Relaxed crystal structures

CrCl2 (C2/m), relaxed in r2SCAN+rVV10:
{"group": "C2/m", "cell": {"a": 6.812, "b": 3.415, "c": 5.799, "beta": 94.22}, "sites": [["Cr", "2a", 0, 0, 0], ["Cl", "4i", 0.6469, 0, 0.2414]]}

CrCl2 (C2/m), relaxed in HSE06+D3:
{"group": "C2/m", "cell": {"a": 6.776, "b": 3.419, "c": 5.672, "beta": 93.71}, "sites": [["Cr", "2a", 0, 0, 0], ["Cl", "4i", 0.6471, 0, 0.2448]]}

CrCl2 (P21/c), relaxed in r2SCAN+rVV10:
{"group": "P2_1/c", "cell": {"a": 5.707, "b": 3.755, "c": 6.208, "beta": 93.37}, "sites": [["Cr", "2a", 0, 0, 0], ["Cl", "4e", 0.2398, 0.0754, 0.3261]]}

CrCl2 (P-4m2), relaxed in r2SCAN+rVV10:
{"group": "P-4m2", "cell": {"a": 4.376, "c": 3.779}, "sites": [["Cr", "1a", 0, 0, 0], ["Cl", "2g", 0, 0.5, 0.2193]]}

CrCl2 (C2/m), relaxed in r2SCAN+rVV10:
{"group": "C2/m", "cell": {"a": 6.804, "b": 3.416, "c": 6.981, "beta": 123.76}, "sites": [["Cr", "2a", 0, 0, 0], ["Cl", "4i", 0.5057, 0, 0.2408]]}
